Relaxed surfaces of MnRe7B16 (Pmma)

Miller indices refer to the conventional cell with roughly a = 7.4 Å, b = 2.9 Å, c = 20.0 Å. A slab's termination, or an adsorbate's site, needn't be the most stable one. Unless it was free, the lattice is the bulk crystal's, which may come from another functional.

A (001) slab with C added as an adsorbate (64 B, 1 C, 4 Mn and 28 Re atoms), relaxed in r2SCAN with the first 72 atoms held:
97
Lattice="5.782 0 0 0 7.4105 0 0 0 32.8879" pbc="T T F"
B 0 0.274 6.187
B 2.891 0.274 6.187
B 0 3.431 6.187
B 2.891 3.431 6.187
Mn 0 5.558 6.232
Mn 2.891 5.558 6.232
B 1.446 4.127 6.72
B 4.337 4.127 6.72
B 1.446 6.988 6.72
B 4.337 6.988 6.72
Re 1.446 1.853 6.794
Re 4.337 1.853 6.794
B 1.446 0.344 8.469
B 4.337 0.344 8.469
B 1.446 3.361 8.469
B 4.337 3.361 8.469
Re 1.446 5.558 8.488
Re 4.337 5.558 8.488
Re 0 1.853 9.289
Re 2.891 1.853 9.289
B 0 4.063 9.316
B 2.891 4.063 9.316
B 0 7.053 9.316
B 2.891 7.053 9.316
B 0 0.359 10.989
B 2.891 0.359 10.989
B 0 3.346 10.989
B 2.891 3.346 10.989
Re 0 5.558 11.005
Re 2.891 5.558 11.005
Re 1.446 1.853 11.83
Re 4.337 1.853 11.83
B 1.446 4.062 11.837
B 4.337 4.062 11.837
B 1.446 7.054 11.837
B 4.337 7.054 11.837
B 1.446 0.358 13.511
B 4.337 0.358 13.511
B 1.446 3.347 13.511
B 4.337 3.347 13.511
Re 1.446 5.558 13.512
Re 4.337 5.558 13.512
Re 0 1.853 14.35
Re 2.891 1.853 14.35
B 0 4.063 14.356
B 2.891 4.063 14.356
B 0 7.053 14.356
B 2.891 7.053 14.356
B 0 0.357 16.032
B 2.891 0.357 16.032
B 0 3.348 16.032
B 2.891 3.348 16.032
Re 0 5.558 16.038
Re 2.891 5.558 16.038
Re 1.446 1.853 16.875
Re 4.337 1.853 16.875
B 1.446 4.064 16.877
B 4.337 4.064 16.877
B 1.446 7.052 16.877
B 4.337 7.052 16.877
B 1.446 0.357 18.551
B 4.337 0.357 18.551
B 1.446 3.349 18.551
B 4.337 3.349 18.551
Re 1.446 5.558 18.558
Re 4.337 5.558 18.558
Re 0 1.853 19.383
Re 2.891 1.853 19.383
B 0 4.064 19.399
B 2.891 4.064 19.399
B 0 7.052 19.399
B 2.891 7.052 19.399
B 0 0.356 21.078
B 2.891 0.359 21.074
B 0 3.35 21.078
B 2.891 3.347 21.074
Re 0 5.558 21.088
Re 2.891 5.558 21.057
Re 1.428 1.853 21.928
Re 4.354 1.853 21.928
B 1.451 4.047 21.92
B 4.331 4.047 21.92
B 1.451 7.069 21.92
B 4.331 7.069 21.92
Re 1.511 5.558 23.549
Re 4.271 5.558 23.549
B 1.399 0.407 23.685
B 4.383 0.407 23.685
B 1.399 3.299 23.685
B 4.383 3.298 23.685
Mn 2.891 1.853 24.15
B 2.891 3.948 24.157
B 2.891 7.168 24.157
Mn 0 1.852 24.267
B 0 4.122 24.524
B 0 6.994 24.524
C 0 5.558 25.075

A (001) slab (64 B, 4 Mn and 28 Re atoms), relaxed in r2SCAN with the first 72 atoms held:
96
Lattice="5.782 0 0 0 7.4105 0 0 0 32.8879" pbc="T T F"
B 0 0.274 6.187
B 2.891 0.274 6.187
B 0 3.431 6.187
B 2.891 3.431 6.187
Mn 0 5.558 6.232
Mn 2.891 5.558 6.232
B 1.446 4.127 6.72
B 4.337 4.127 6.72
B 1.446 6.988 6.72
B 4.337 6.988 6.72
Re 1.446 1.853 6.794
Re 4.337 1.853 6.794
B 1.446 0.344 8.469
B 4.337 0.344 8.469
B 1.446 3.361 8.469
B 4.337 3.361 8.469
Re 1.446 5.558 8.488
Re 4.337 5.558 8.488
Re 0 1.853 9.289
Re 2.891 1.853 9.289
B 0 4.063 9.316
B 2.891 4.063 9.316
B 0 7.053 9.316
B 2.891 7.053 9.316
B 0 0.359 10.989
B 2.891 0.359 10.989
B 0 3.346 10.989
B 2.891 3.346 10.989
Re 0 5.558 11.005
Re 2.891 5.558 11.005
Re 1.446 1.853 11.83
Re 4.337 1.853 11.83
B 1.446 4.062 11.837
B 4.337 4.062 11.837
B 1.446 7.054 11.837
B 4.337 7.054 11.837
B 1.446 0.358 13.511
B 4.337 0.358 13.511
B 1.446 3.347 13.511
B 4.337 3.347 13.511
Re 1.446 5.558 13.512
Re 4.337 5.558 13.512
Re 0 1.853 14.35
Re 2.891 1.853 14.35
B 0 4.063 14.356
B 2.891 4.063 14.356
B 0 7.053 14.356
B 2.891 7.053 14.356
B 0 0.357 16.032
B 2.891 0.357 16.032
B 0 3.348 16.032
B 2.891 3.348 16.032
Re 0 5.558 16.038
Re 2.891 5.558 16.038
Re 1.446 1.853 16.875
Re 4.337 1.853 16.875
B 1.446 4.064 16.877
B 4.337 4.064 16.877
B 1.446 7.052 16.877
B 4.337 7.052 16.877
B 1.446 0.357 18.551
B 4.337 0.357 18.551
B 1.446 3.349 18.551
B 4.337 3.349 18.551
Re 1.446 5.558 18.558
Re 4.337 5.558 18.558
Re 0 1.853 19.383
Re 2.891 1.853 19.383
B 0 4.064 19.399
B 2.891 4.064 19.399
B 0 7.052 19.399
B 2.891 7.052 19.399
B 0 0.357 21.072
B 2.891 0.357 21.072
B 0 3.348 21.072
B 2.891 3.349 21.072
Re 0 5.558 21.1
Re 2.891 5.558 21.1
Re 1.444 1.853 21.899
Re 4.337 1.853 21.899
B 1.446 4.049 21.919
B 4.336 4.049 21.919
B 1.446 7.067 21.919
B 4.336 7.067 21.919
Re 1.445 5.558 23.592
Re 4.337 5.558 23.592
B 1.445 0.423 23.667
B 4.336 0.423 23.667
B 1.445 3.282 23.667
B 4.336 3.282 23.667
Mn 0 1.852 24.154
Mn 2.891 1.853 24.155
B 0 3.978 24.201
B 2.891 3.979 24.199
B 0 7.138 24.201
B 2.891 7.137 24.199

A (001) slab with O added as an adsorbate (64 B, 4 Mn, 1 O and 28 Re atoms), relaxed in r2SCAN with the first 72 atoms held:
97
Lattice="5.782 0 0 0 7.4105 0 0 0 32.8879" pbc="T T F"
B 0 0.274 6.187
B 2.891 0.274 6.187
B 0 3.431 6.187
B 2.891 3.431 6.187
Mn 0 5.558 6.232
Mn 2.891 5.558 6.232
B 1.446 4.127 6.72
B 4.337 4.127 6.72
B 1.446 6.988 6.72
B 4.337 6.988 6.72
Re 1.446 1.853 6.794
Re 4.337 1.853 6.794
B 1.446 0.344 8.469
B 4.337 0.344 8.469
B 1.446 3.361 8.469
B 4.337 3.361 8.469
Re 1.446 5.558 8.488
Re 4.337 5.558 8.488
Re 0 1.853 9.289
Re 2.891 1.853 9.289
B 0 4.063 9.316
B 2.891 4.063 9.316
B 0 7.053 9.316
B 2.891 7.053 9.316
B 0 0.359 10.989
B 2.891 0.359 10.989
B 0 3.346 10.989
B 2.891 3.346 10.989
Re 0 5.558 11.005
Re 2.891 5.558 11.005
Re 1.446 1.853 11.83
Re 4.337 1.853 11.83
B 1.446 4.062 11.837
B 4.337 4.062 11.837
B 1.446 7.054 11.837
B 4.337 7.054 11.837
B 1.446 0.358 13.511
B 4.337 0.358 13.511
B 1.446 3.347 13.511
B 4.337 3.347 13.511
Re 1.446 5.558 13.512
Re 4.337 5.558 13.512
Re 0 1.853 14.35
Re 2.891 1.853 14.35
B 0 4.063 14.356
B 2.891 4.063 14.356
B 0 7.053 14.356
B 2.891 7.053 14.356
B 0 0.357 16.032
B 2.891 0.357 16.032
B 0 3.348 16.032
B 2.891 3.348 16.032
Re 0 5.558 16.038
Re 2.891 5.558 16.038
Re 1.446 1.853 16.875
Re 4.337 1.853 16.875
B 1.446 4.064 16.877
B 4.337 4.064 16.877
B 1.446 7.052 16.877
B 4.337 7.052 16.877
B 1.446 0.357 18.551
B 4.337 0.357 18.551
B 1.446 3.349 18.551
B 4.337 3.349 18.551
Re 1.446 5.558 18.558
Re 4.337 5.558 18.558
Re 0 1.853 19.383
Re 2.891 1.853 19.383
B 0 4.064 19.399
B 2.891 4.064 19.399
B 0 7.052 19.399
B 2.891 7.052 19.399
B 0 0.356 21.073
B 2.891 0.356 21.076
B 0 3.349 21.064
B 2.891 3.35 21.063
Re 0 5.559 21.101
Re 2.891 5.56 21.1
Re 1.441 1.856 21.894
Re 4.341 1.856 21.894
B 1.441 4.056 21.918
B 4.341 4.056 21.917
B 1.441 7.066 21.92
B 4.341 7.066 21.92
B 1.436 3.292 23.568
B 4.346 3.292 23.568
Re 1.458 5.555 23.604
Re 4.324 5.555 23.604
B 1.437 0.434 23.675
B 4.345 0.434 23.676
Mn 2.891 1.867 24.13
B 2.891 3.942 24.202
B 0 7.098 24.195
B 2.891 7.126 24.175
Mn 0 1.872 24.252
B 0 3.957 24.538
O 0 3.144 25.63

A (001) slab with O added as an adsorbate (64 B, 4 Mn, 1 O and 28 Re atoms), relaxed in r2SCAN with the first 72 atoms held:
97
Lattice="5.782 0 0 0 7.4105 0 0 0 32.8879" pbc="T T F"
B 0 0.274 6.187
B 2.891 0.274 6.187
B 0 3.431 6.187
B 2.891 3.431 6.187
Mn 0 5.558 6.232
Mn 2.891 5.558 6.232
B 1.446 4.127 6.72
B 4.337 4.127 6.72
B 1.446 6.988 6.72
B 4.337 6.988 6.72
Re 1.446 1.853 6.794
Re 4.337 1.853 6.794
B 1.446 0.344 8.469
B 4.337 0.344 8.469
B 1.446 3.361 8.469
B 4.337 3.361 8.469
Re 1.446 5.558 8.488
Re 4.337 5.558 8.488
Re 0 1.853 9.289
Re 2.891 1.853 9.289
B 0 4.063 9.316
B 2.891 4.063 9.316
B 0 7.053 9.316
B 2.891 7.053 9.316
B 0 0.359 10.989
B 2.891 0.359 10.989
B 0 3.346 10.989
B 2.891 3.346 10.989
Re 0 5.558 11.005
Re 2.891 5.558 11.005
Re 1.446 1.853 11.83
Re 4.337 1.853 11.83
B 1.446 4.062 11.837
B 4.337 4.062 11.837
B 1.446 7.054 11.837
B 4.337 7.054 11.837
B 1.446 0.358 13.511
B 4.337 0.358 13.511
B 1.446 3.347 13.511
B 4.337 3.347 13.511
Re 1.446 5.558 13.512
Re 4.337 5.558 13.512
Re 0 1.853 14.35
Re 2.891 1.853 14.35
B 0 4.063 14.356
B 2.891 4.063 14.356
B 0 7.053 14.356
B 2.891 7.053 14.356
B 0 0.357 16.032
B 2.891 0.357 16.032
B 0 3.348 16.032
B 2.891 3.348 16.032
Re 0 5.558 16.038
Re 2.891 5.558 16.038
Re 1.446 1.853 16.875
Re 4.337 1.853 16.875
B 1.446 4.064 16.877
B 4.337 4.064 16.877
B 1.446 7.052 16.877
B 4.337 7.052 16.877
B 1.446 0.357 18.551
B 4.337 0.357 18.551
B 1.446 3.349 18.551
B 4.337 3.349 18.551
Re 1.446 5.558 18.558
Re 4.337 5.558 18.558
Re 0 1.853 19.383
Re 2.891 1.853 19.383
B 0 4.064 19.399
B 2.891 4.064 19.399
B 0 7.052 19.399
B 2.891 7.052 19.399
B 2.904 0.366 21.067
B 5.769 0.366 21.067
B 2.904 3.339 21.067
B 5.769 3.339 21.067
Re 2.899 5.558 21.086
Re 5.774 5.558 21.086
Re 1.446 1.853 21.874
Re 4.337 1.853 21.924
B 1.446 4.054 21.869
B 4.337 4.051 21.93
B 1.446 7.062 21.87
B 4.337 7.065 21.93
B 1.446 0.359 23.537
B 1.446 3.347 23.537
Re 1.446 5.558 23.563
Re 4.337 5.558 23.585
B 4.337 0.466 23.739
B 4.337 3.239 23.739
B 0.005 4.003 24.185
B 2.886 4.003 24.185
B 0.005 7.113 24.185
B 2.886 7.113 24.185
Mn 0.203 1.853 24.292
Mn 2.688 1.853 24.292
O 1.446 1.853 25.554
